Relaxed structures: F-43m CdS(110) on Fd-3m MgAl2O4(110)

2 cells of CdS(110) on 1 of MgAl2O4(110), with [001] along [1-10]; the film is strained by −2.8% and −2.8% in the plane and +3.1% along its normal. The learned potential PET-MAD placed the film on the substrate, for up to three pairs of terminations. DFT then relaxed up to 6 Å on each side of the interface, with the rest of the substrate held and the rest of the film rigid, and the same atoms of each slab alone.

The interface (28 Al, 22 Cd, 14 Mg, 56 O and 22 S atoms), relaxed in r2SCAN+rVV10:
142
Lattice="5.7005 0 0 0 8.0617 0 0 0 56" pbc="T T F"
O 3.697 4.549 6.939
O 2.929 1.198 7.144
Al 3.006 3.001 7.272
Mg 2.95 5.984 8.137
O 1.476 2.97 8.201
Mg 5.477 4.125 8.19
O 1.402 7.169 8.347
Al 1.571 0.89 8.418
O 4.378 7.204 8.455
Al 4.166 0.88 8.56
O 4.21 2.736 8.603
O 0.067 0.906 9.479
Al 0.059 6.991 9.631
O 2.78 1.151 9.761
Al 2.868 3.035 9.906
O 2.862 4.902 9.886
O 0.004 5.119 9.859
Mg 0.008 1.99 11.142
O 1.563 3.14 11.2
Al 1.419 5.048 11.166
Al 4.286 5.063 11.18
O 1.259 6.923 11.171
O 4.456 6.942 11.191
Mg 2.849 7.974 11.246
O 4.139 3.13 11.252
O 2.85 4.93 12.454
O 0 5.147 12.454
Al 2.85 3.023 12.607
Al 0 7.054 12.607
O 0 0.899 12.76
O 2.85 1.116 12.76
Al 1.425 1.008 14.032
Al 4.275 1.008 14.032
O 1.578 2.915 14.032
O 4.122 2.915 14.032
Mg 0 4.031 14.032
Mg 2.85 6.046 14.032
O 1.272 7.162 14.032
O 4.429 7.162 14.032
O 0 0.899 15.304
O 2.85 1.116 15.304
Al 2.85 3.023 15.457
Al 0 7.054 15.457
O 2.85 4.93 15.611
O 0 5.147 15.611
Mg 2.85 0 16.883
Mg 0 2.015 16.883
O 1.578 3.131 16.883
O 4.122 3.131 16.883
Al 1.425 5.039 16.883
Al 4.275 5.039 16.883
O 1.272 6.946 16.883
O 4.429 6.946 16.883
O 2.85 4.93 18.154
O 0 5.147 18.154
Al 2.85 3.023 18.308
Al 0 7.054 18.308
O 0 0.899 18.461
O 2.85 1.116 18.461
Al 1.425 1.008 19.733
Al 4.275 1.008 19.733
O 1.578 2.915 19.733
O 4.122 2.915 19.733
Mg 0 4.031 19.733
Mg 2.85 6.046 19.733
O 1.272 7.162 19.733
O 4.429 7.162 19.733
O 0 0.899 21.005
O 2.85 1.116 21.005
Al 2.85 3.023 21.158
Al 0 7.054 21.158
O 2.85 4.93 21.311
O 0 5.147 21.311
O 1.565 3.127 22.549
O 4.132 3.123 22.52
Mg 2.851 8 22.549
Mg 0.001 1.985 22.628
Al 1.427 5.044 22.591
Al 4.288 5.052 22.593
O 1.267 6.927 22.587
O 4.458 6.945 22.613
Al 2.854 2.994 23.874
O 2.868 4.908 23.86
O 0.015 5.132 23.907
O 2.808 1.093 24.095
Al 0.07 7.013 24.116
O 0.043 0.874 24.265
O 4.231 2.778 25.157
Al 4.213 0.936 25.299
O 1.607 2.971 25.351
O 1.391 7.182 25.426
O 4.386 7.193 25.446
Al 1.507 0.944 25.458
Mg 5.626 4.07 25.549
Mg 2.884 5.957 25.547
Al 3.003 3.106 26.47
O 2.974 1.287 26.704
O 3.89 4.602 26.796
Cd 5.165 6.76 27.53
S 0.172 1.164 27.589
S 1.153 4.903 27.786
Cd 5.121 3.429 28.624
Cd 2.225 0.808 29.01
S 3.707 6.974 29.662
S 3.329 2.84 30.112
Cd 2.186 5.094 30.136
S 0.919 0.826 31.701
Cd 4.902 7.109 31.916
Cd 5.029 2.684 32.033
S 0.525 4.928 31.961
Cd 2.003 0.874 34.007
S 3.508 2.89 34.006
Cd 2.003 4.905 34.007
S 3.508 6.921 34.006
S 0.658 0.875 36.142
Cd 4.853 2.89 36.143
S 0.658 4.906 36.142
Cd 4.853 6.92 36.143
Cd 2.003 0.874 38.279
S 3.508 2.89 38.278
Cd 2.003 4.905 38.279
S 3.508 6.921 38.278
S 0.658 0.875 40.414
Cd 4.853 2.89 40.415
S 0.658 4.906 40.414
Cd 4.853 6.92 40.415
Cd 2.003 0.874 42.551
S 3.508 2.89 42.55
Cd 2.003 4.905 42.551
S 3.508 6.921 42.55
Cd 4.901 2.899 44.63
Cd 4.901 6.93 44.63
S 0.705 0.885 44.721
S 0.705 4.916 44.721
S 3.51 2.911 46.737
S 3.51 6.941 46.737
Cd 2.009 0.895 46.935
Cd 2.009 4.925 46.935
Cd 5.289 2.913 48.443
Cd 5.289 6.944 48.443
S 0.797 0.897 49.122
S 0.797 4.928 49.122

The strained slab of F-43m CdS(110) alone (22 Cd and 22 S atoms), relaxed in r2SCAN+rVV10:
44
Lattice="5.7005 0 0 0 8.0617 0 0 0 35.84" pbc="T T F"
S 0.794 0.868 7.077
S 0.794 4.898 7.077
Cd 5.285 2.884 7.755
Cd 5.285 6.915 7.755
Cd 2.005 0.865 9.263
Cd 2.005 4.896 9.263
S 3.506 2.881 9.461
S 3.506 6.912 9.461
S 0.702 0.855 11.479
S 0.702 4.886 11.479
Cd 4.898 2.869 11.567
Cd 4.898 6.9 11.567
Cd 1.999 0.844 13.648
S 3.504 2.861 13.647
Cd 1.999 4.875 13.648
S 3.504 6.891 13.647
S 0.654 0.845 15.783
Cd 4.849 2.86 15.784
S 0.654 4.876 15.783
Cd 4.849 6.891 15.784
Cd 1.999 0.844 17.92
S 3.504 2.861 17.919
Cd 1.999 4.875 17.92
S 3.504 6.891 17.919
S 0.654 0.845 20.055
Cd 4.849 2.86 20.056
S 0.654 4.876 20.055
Cd 4.849 6.891 20.056
Cd 1.999 0.844 22.193
S 3.504 2.861 22.192
Cd 1.999 4.875 22.193
S 3.504 6.891 22.192
Cd 4.897 2.869 24.271
Cd 4.897 6.9 24.271
S 0.702 0.855 24.362
S 0.702 4.886 24.362
S 3.506 2.881 26.378
S 3.506 6.912 26.378
Cd 2.006 0.865 26.577
Cd 2.006 4.896 26.577
Cd 5.285 2.884 28.085
Cd 5.285 6.914 28.085
S 0.793 0.867 28.763
S 0.793 4.898 28.763
